Relaxed structures: R-3m Sb(0001) on P-3m1 CaI2(0001)

1 cell of Sb(0001) on 1 of CaI2(0001), with [11-20] along [11-20]; the film is strained by +3.3% and +3.3% in the plane and −4.5% along its normal. The learned potential PET-MAD placed the film on the substrate, for up to three pairs of terminations. DFT then relaxed up to 6 Å on each side of the interface, with the rest of the substrate held and the rest of the film rigid, and the same atoms of each slab alone.

The interface (Ca3I6Sb8), relaxed in r2SCAN+rVV10:
17
Lattice="4.4726 0 0 -2.2363 3.8734 0 0 0 48" pbc="T T F"
I 2.234 1.289 7.392
Ca 2.233 3.868 9.159
I -0.001 2.583 10.936
I 2.236 1.291 14.4
Ca 0 0 16.179
I 0 2.582 17.958
I 2.258 1.294 21.362
Ca 0.023 0.004 23.128
I 0.024 2.586 24.892
Sb 0.028 0.007 28.207
Sb 0.037 2.585 29.676
Sb 2.265 1.294 31.903
Sb -2.192 3.867 33.364
Sb 0.046 2.575 35.515
Sb 2.28 1.284 36.944
Sb -2.191 3.868 39.203
Sb 0.045 2.576 40.641

The strained slab of R-3m Sb(0001) alone (Sb8), relaxed in r2SCAN+rVV10:
8
Lattice="4.4726 0 0 -2.2363 3.8734 0 0 0 25.6" pbc="T T F"
Sb 0.021 0.011 6.577
Sb 0.03 2.589 8.052
Sb 2.258 1.297 10.269
Sb -2.2 3.872 11.725
Sb 0.037 2.579 13.876
Sb 2.271 1.289 15.304
Sb -2.2 3.873 17.564
Sb 0.037 2.58 19.002
